Relaxed structures from a DFT study of interstitial O near the interface of amorphous HfO2 on amorphous InGaZn4O7

They can include metastable forms and reference structures, such as a clean host or a free molecule. Learned potentials proposed many of the starting structures, and made any amorphous part.

A periodic cell (Ga22Hf80In22O315Zn88, charge -2), relaxed in HSE06:
527
Lattice="11 11 0 -11 11 0 0 0 26.5684" pbc="T T T"
O -6.609 8.609 0.127
O 4.403 8.608 0.078
O 2.958 6.465 0.634
O -0.046 7.105 0.551
O 2.948 17.475 0.648
O -0.053 18.097 0.56
In 1.483 2.509 0.848
In 1.464 13.506 0.835
O -4.226 8.953 0.912
O 6.786 8.951 0.894
O -1.286 9.486 0.883
O -1.277 20.472 0.896
Zn 0.15 10.797 1.024
Zn 0.163 21.771 1.049
Zn -3.649 7.087 1.106
Zn -3.643 18.084 1.118
O -4.83 5.535 1.31
O -4.82 16.529 1.308
Zn 2.865 8.376 1.364
O 1.868 9.968 1.446
Zn -5.093 12.788 1.433
Zn 5.906 12.778 1.399
O 1.307 4.473 1.463
Zn -8.128 8.36 1.454
O -9.125 9.962 1.46
O -5.829 10.967 1.517
O 5.163 10.969 1.475
O 1.289 15.47 1.456
In -3.019 10.5 1.568
In 7.995 10.491 1.556
Zn 4.421 5.988 1.938
O -0.143 12.589 1.932
O -0.123 1.571 2.01
Zn 4.424 17.02 1.973
Zn 3.322 11.064 2.15
Zn -0.812 7.919 2.191
Zn -7.674 11.063 2.156
Zn -0.853 18.859 2.198
O -3.193 12.419 2.286
O 7.824 12.41 2.279
Zn -5.461 9.12 2.5
Zn 5.545 9.18 2.471
O -8.367 12.867 2.474
O 2.616 12.856 2.466
O -5.614 14.245 2.573
O 5.398 14.21 2.561
O -2.099 4.098 2.675
Zn -4.084 4.347 2.691
O -2.105 15.074 2.737
Zn -4.072 15.362 2.711
Ga -1.69 2.338 2.756
O -2.552 7.22 2.776
O 4.261 7.811 2.788
Ga -1.687 13.309 2.809
O -2.562 18.145 2.812
O -6.777 7.794 2.881
Zn 1.496 5.166 3.217
Zn 1.48 16.12 3.223
O 3.469 5.447 3.624
O -3.944 9.928 3.568
O 7.079 9.921 3.559
O 3.467 16.39 3.593
Zn 0.995 1.835 3.72
O 0.133 6.482 3.674
Zn 0.956 12.837 3.716
In 3.747 14.183 3.73
In -7.247 14.206 3.755
O 0.099 17.401 3.759
O -0.71 9.129 3.928
O -0.736 20.104 3.921
O 4.037 10.523 3.971
O -7.036 10.579 4.012
In -1.946 5.679 4.118
In -1.933 16.571 4.238
O 1.743 3.521 4.434
Zn -2.77 8.644 4.408
Zn 8.202 8.558 4.363
Zn -5.229 11.192 4.392
Zn 5.817 11.212 4.392
O -0.95 12.777 4.443
O 1.748 14.505 4.442
O -1.03 1.848 4.484
Ga 3.717 7.126 4.487
O -3.901 4.866 4.598
O 2.232 8.328 4.601
O -3.943 15.876 4.63
Ga 3.588 18 4.629
O 2.171 19.335 4.565
Zn -0.837 10.906 4.72
Zn 10.143 10.897 4.7
Ga 0.441 7.921 4.792
Ga 0.4 18.895 4.802
O -5.97 13.071 5.046
O 5.056 13.064 5.021
O -9.739 11.279 5.091
O 1.358 11.304 5.098
Ga -8.275 10.005 5.169
Ga 2.779 10.033 5.165
Zn -4.588 14.341 5.519
Zn 6.395 14.36 5.505
O -2.728 7.176 5.661
O -5.955 7.383 5.686
O 5.084 7.409 5.659
O -2.681 18.142 5.685
Zn 1.015 4.635 5.928
O -0.974 4.934 5.859
Zn 1.046 15.634 5.943
Zn -4.474 6.148 6.049
Zn -1.429 3.034 6.087
O 8.936 10.428 6.123
O -0.976 15.858 6.055
Zn -4.474 17.132 6.104
O -2.047 10.434 6.156
O 2.409 17.085 6.197
O 2.27 6.003 6.416
O -5.004 10.812 6.358
O 6.059 10.86 6.371
O 0.062 7.935 6.575
Ga 1.284 12.358 6.648
O 0.115 18.915 6.612
Ga 1.187 1.306 6.657
O 7.794 13.416 6.733
Zn -5.669 8.94 6.815
Zn 5.356 9.005 6.75
Zn -6.308 12.29 6.783
Zn 4.736 12.32 6.781
O -3.324 13.405 6.806
O 0.449 2.944 6.933
O -7.737 9.471 6.891
O 3.366 9.579 6.864
Ga -3.329 11.487 6.921
Ga 7.721 11.515 6.947
O -5.646 15.516 6.912
O 5.419 15.536 6.879
O 0.687 14.022 7.067
Zn -1.398 14.12 7.076
In -1.534 6.593 7.32
Zn -0.742 9.621 7.408
O -8.14 12.088 7.382
O 2.949 12.195 7.412
Zn 3.747 16.326 7.447
In -1.507 17.54 7.366
Zn -0.816 20.546 7.351
Zn 3.691 5.258 7.503
Zn 2.057 18.689 7.541
O 0.142 0.25 7.74
Zn 1.86 7.477 7.674
O 0.398 11.205 7.778
O -3.319 5.538 8.019
O -3.347 16.485 7.997
O 6.359 8.315 8.322
O -4.699 8.323 8.407
Ga 2.619 10.426 8.44
Ga -8.322 10.454 8.499
O -5.798 12.992 8.542
O 5.307 13.059 8.521
In -4.466 14.633 8.453
In 6.598 14.712 8.454
Zn 0.632 3.897 8.721
O -0.271 5.621 8.72
O -3.399 11.164 8.704
O -1.622 19.373 8.74
O -1.565 8.431 8.765
O 7.724 11.25 8.754
O -0.3 16.535 8.81
O 3.545 17.934 8.754
O 2.593 4.121 8.933
O 3.53 6.845 8.883
O 1.548 8.949 8.888
O -1.224 13.322 8.902
Zn 0.793 14.928 8.908
O 2.783 15.224 8.877
O 1.499 20.072 8.911
Zn -7.679 13.344 9.229
Zn 3.305 13.329 9.173
Zn 4.623 8.352 9.408
Ga 0.253 0.927 9.457
O 4.252 10.235 9.539
Ga 0.264 12.206 9.451
In -4.237 6.534 9.597
O -6.793 10.277 9.64
Zn 5.761 11.508 9.554
In -4.271 17.432 9.578
Zn -6.4 8.355 9.656
Zn -5.195 11.515 9.652
O -0.314 2.596 9.812
In 7.671 9.337 9.797
In -3.248 9.356 9.82
O 2.106 11.629 9.796
O -8.944 11.8 9.823
O -5.665 15.899 10.042
Zn -2.573 12.485 10.109
O 5.411 15.982 10.078
In -0.118 19.936 10.247
In 0.014 9.072 10.325
Ga -0.708 6.002 10.442
O 10.128 10.872 10.39
O -0.745 11.02 10.437
Zn 8.22 12.382 10.449
O -3.706 14.142 10.431
O 7.36 14.159 10.433
In 3.37 16.602 10.404
In 3.309 5.483 10.465
O 0.934 13.73 10.456
Ga -0.759 16.921 10.513
O 6.084 7.97 10.807
O -2.549 6.178 10.863
O -4.748 8.1 10.927
O -2.606 17.125 10.893
O 0.522 7.189 11.082
O 6.895 11.003 11.09
O -3.925 11.076 11.105
O -6.968 13.141 11.094
O 3.999 13.167 11.058
O 0.44 18.171 11.128
Zn -5.439 14.355 11.399
Zn 5.529 14.373 11.363
O -1.969 8.933 11.488
In 3.376 11.024 11.486
O -2.102 19.886 11.481
Zn -2.578 4.336 11.623
O -7.246 7.372 11.589
In -7.669 11.065 11.554
Zn -2.623 15.255 11.635
O -0.58 4.614 11.685
Zn -0.246 2.686 11.766
O -0.627 15.588 11.789
O 1.654 9.804 11.937
Zn -0.294 13.647 11.947
O -9.403 9.949 11.993
Zn 2.385 13.823 12.005
O 2.261 4.668 12.098
O 3.739 6.878 12.111
Zn 2.101 7.947 12.113
O 2.379 15.829 12.121
Zn 2.032 19.082 12.087
Zn 9.409 10.642 12.223
Zn -1.682 10.752 12.174
O 9.088 12.631 12.28
O -1.956 12.735 12.284
Zn 2.718 2.752 12.437
Zn -2.718 7.459 12.498
Ga 5.192 7.961 12.477
O 4.711 9.705 12.484
Zn -2.71 18.397 12.541
Ga -5.811 8.086 12.567
O -6.227 9.893 12.598
Zn 6.298 10.819 12.938
Zn -4.562 10.884 12.912
O 0.991 1.935 13.012
Zn 0.52 5.549 13.054
Zn 0.56 16.574 13.061
O 0.994 12.788 13.195
O 5.174 15.043 13.181
O -5.88 15.073 13.182
O -4.483 7.076 13.416
O 6.508 7.089 13.441
O 3.854 11.865 13.463
O -7.342 12.032 13.511
O -2.803 4.152 13.558
Zn 3.468 5.217 13.624
Zn 1.034 10.823 13.553
O -2.843 15.179 13.586
Zn -9.959 10.957 13.712
Zn 3.482 15.952 13.744
O 1.438 18.244 13.72
O 1.382 7.243 13.76
O -0.825 10.072 13.84
O 6.561 12.649 13.771
O -4.493 12.692 13.787
Ga 8.273 13.316 13.837
O -1.463 6.723 13.858
Ga -2.771 13.347 13.86
O -1.434 17.725 13.88
O -0.809 21.036 13.872
Zn -4.501 5.13 13.985
Zn -4.543 16.136 14.012
Zn -0.295 8.209 14.296
O -3.836 9.647 14.282
O 7.141 9.646 14.297
Zn -0.241 19.198 14.305
O 2.943 3.316 14.435
O 2.948 14.143 14.363
O -0.061 4.363 14.647
O -6.496 8.261 14.635
Zn -6.918 10.352 14.605
Hf 4.8 13.258 14.634
Zn 4.04 10.329 14.681
Hf -6.22 13.308 14.688
O -0.032 15.36 14.658
O 4.449 8.361 14.798
O -8.811 9.823 14.93
Hf 1.129 2.782 15.005
O 2.058 9.99 15.031
Hf 1.13 13.778 15.055
O -1.755 12.561 15.16
O 9.293 12.577 15.175
Hf -1.721 5.333 15.342
Hf -1.727 16.319 15.342
Hf 2.522 7.827 15.42
Hf -2.256 10.392 15.362
Hf 8.73 10.375 15.369
O 3.101 16.833 15.424
Hf 2.577 18.791 15.382
O 3.081 5.888 15.46
Hf -4.489 7.902 15.495
Hf 6.491 7.919 15.522
O -3.73 5.957 15.616
O -10.043 11.951 15.639
O -3.733 16.963 15.624
O -6.212 11.762 16.032
O 5.133 14.849 16.009
O -5.89 14.857 16.027
O 0.596 7.956 16.129
O -2.537 8.392 16.094
O 4.772 11.787 16.069
O 0.641 18.966 16.122
O -2.543 19.4 16.11
O -2.779 3.823 16.237
O 0.75 12.281 16.245
O -2.793 14.819 16.243
O -0.753 10.045 16.605
O -3.436 11.48 16.601
O 7.55 11.5 16.568
O -0.745 21.034 16.599
O 1.84 3.395 16.833
O 1.943 14.492 16.823
Hf -9.693 10.336 16.87
O -5.662 6.582 16.992
O 5.367 6.599 17.016
O -5.15 9.136 16.975
O 5.875 9.146 17.021
Hf 1.281 10.389 16.993
Hf 3.396 4.718 17.113
O -1.196 6.072 17.144
Hf 3.474 15.761 17.13
O -1.189 17.071 17.131
O -8.101 8.793 17.179
O 2.857 8.805 17.221
Hf -2.223 13.114 17.22
Hf 8.754 13.112 17.206
Hf -4.385 4.728 17.362
Hf -0.93 8.085 17.439
Hf -4.399 15.744 17.377
Hf -0.901 19.08 17.442
Hf -5.144 11.108 17.677
Hf 5.849 11.118 17.678
O -0.73 14.533 18.034
O -0.745 3.542 18.061
O -9.044 11.741 18.091
Hf -6.526 7.962 18.174
Hf 4.466 7.967 18.177
O -0.852 1.057 18.295
O 2.088 11.661 18.275
O -3.742 13.859 18.317
O 7.251 13.867 18.309
O 2.986 6.256 18.363
O -0.881 12.041 18.363
Hf 0.974 13.288 18.363
O 3.012 17.288 18.383
Hf 0.911 2.34 18.52
O -6.118 15.28 18.489
O 4.923 15.28 18.513
O 0.313 9.401 18.647
O 0.335 20.414 18.625
O -3.326 5.835 18.749
O -3.319 16.831 18.752
O -2.265 8.674 18.921
O -2.237 19.672 18.918
O -6.269 9.903 18.959
O 4.729 9.905 18.965
O 7.483 11.283 19.027
O -3.55 11.271 19.069
O 2.308 3.81 19.247
Hf -1.452 5.124 19.195
O -5.918 12.504 19.214
O 5.108 12.508 19.229
O 2.319 14.803 19.243
Hf -1.435 16.106 19.174
O 0.318 17.875 19.338
O 0.31 6.866 19.369
Hf -1.673 10.62 19.594
Hf 9.35 10.623 19.567
O -5.38 7.446 19.831
O 5.62 7.442 19.826
Hf 1.842 5.677 20.111
Hf -6.818 14.234 20.077
Hf 4.172 14.233 20.08
Hf 1.845 16.671 20.103
Hf -3.351 7.689 20.293
Hf 7.66 7.678 20.276
Hf -3.799 12.991 20.337
Hf 7.192 12.99 20.309
O -2.36 3.638 20.369
Hf 1.049 8.752 20.385
O -2.335 14.626 20.36
Hf 1.05 19.763 20.364
O 0.614 2 20.517
O 0.645 12.991 20.453
O -8.614 10.309 20.577
O 2.402 10.27 20.616
Hf -6.655 10.973 20.56
Hf 4.348 10.97 20.563
O -0.075 4.674 20.738
O 2.728 7.56 20.683
O -0.053 15.685 20.711
O 2.715 18.576 20.702
O 8.972 12.129 20.843
O -2.027 6.404 20.933
O -2.033 12.124 20.882
O -2.015 17.397 20.92
O -0.135 21.335 21.045
O -0.138 10.323 21.055
O -5.112 14.432 21.097
O 5.888 14.41 21.112
O 3.567 4.987 21.209
O -7.677 12.669 21.174
O 3.336 12.662 21.181
O 3.579 16.009 21.2
O -2.663 9.505 21.301
O 8.35 9.513 21.284
O -4.866 11.52 21.446
O 6.157 11.515 21.43
Hf -0.934 13.729 21.508
Hf -1.004 2.74 21.569
Hf -6.318 7.37 21.67
Hf 4.692 7.377 21.671
Hf -9.428 11.722 21.836
Hf 1.572 11.723 21.797
O -6.297 9.435 21.889
O 4.729 9.434 21.887
O -0.056 7.963 22.07
O 6.723 7.966 22.142
O -0.051 18.972 22.056
O -4.302 7.976 22.16
O 1.391 5.911 22.326
O 1.392 16.914 22.323
Hf -0.794 5.889 22.469
Hf -0.786 16.881 22.455
O -5.254 5.878 22.647
O 5.742 5.887 22.647
Hf -4.415 10.031 22.714
Hf 6.62 10.022 22.687
O -3.218 13.512 22.667
O 7.856 13.533 22.663
O -0.165 1.148 22.945
Hf -1.116 9.846 22.857
O -0.152 12.165 22.912
Hf -1.095 20.852 22.855
O 1.72 3.221 22.956
O -9.426 9.725 23.011
O 1.588 9.702 23.017
O 1.741 14.251 22.954
Hf -4.477 15.063 22.976
Hf 6.537 15.062 22.964
Hf 2.935 4.649 23.14
Hf 2.958 15.676 23.144
O -0.706 3.936 23.201
O -0.706 14.926 23.154
O -2.729 5.483 23.432
O 3.568 7.281 23.365
O -2.721 16.481 23.43
O 3.569 18.258 23.367
Hf 1.544 18.7 23.436
Hf 1.538 7.692 23.456
O 8.295 10.878 23.549
O -2.722 10.869 23.558
O -6.39 14.471 23.631
O 4.621 14.478 23.626
O -2.165 8.252 23.787
O -8.63 11.97 23.779
O 2.361 11.976 23.755
O -2.153 19.26 23.785
Hf -3.897 7.07 24.095
Hf -3.881 18.072 24.091
O -5.28 11.581 24.236
O 5.739 11.593 24.226
Hf 0.528 2.456 24.494
O -0.041 6.713 24.48
O -4.943 8.885 24.5
O 6.086 8.89 24.475
Hf 0.541 13.454 24.468
O -0.027 17.727 24.473
Hf -3.251 12.498 24.634
Hf 7.753 12.495 24.636
O 2.456 5.661 24.85
O -0.24 9.669 24.753
Hf 4.053 12.869 24.833
O -0.234 20.68 24.767
Zn -1.867 4.13 24.891
Hf -6.939 12.866 24.855
Zn -1.857 15.122 24.864
O 2.466 16.66 24.866
Hf -9.166 10.424 25.003
Hf 1.837 10.42 24.983
O -3.818 14.572 24.965
O 7.179 14.568 24.959
O -1.464 2.094 25.105
O -1.461 13.094 25.07
O 5.606 6.109 25.247
O -5.407 6.115 25.253
O 2.136 8.393 25.276
O 2.151 19.406 25.254
Hf 3.912 7.139 25.449
Hf -7.099 7.154 25.475
O 2.393 2.895 25.586
Hf -1.151 8.088 25.648
O 2.397 13.887 25.583
Hf -1.142 19.086 25.645
O -0.015 4.1 25.737
O 3.671 11.008 25.721
O -0.008 15.105 25.702
O -7.338 11.016 25.759
O -2.809 6.986 25.906
O -2.803 17.992 25.908
O 0.817 0.88 26.047
Hf 5.57 10.177 26.031
O 0.817 11.873 26.005
Hf -5.439 10.174 26.065
O -3.711 11.367 26.299
O 7.298 11.371 26.298
Zn -5.08 15.387 26.263
Zn 5.899 15.391 26.254
Hf 1.09 5.634 26.395
O -5.887 13.587 26.37
O 5.109 13.588 26.351
Hf 1.091 16.63 26.397
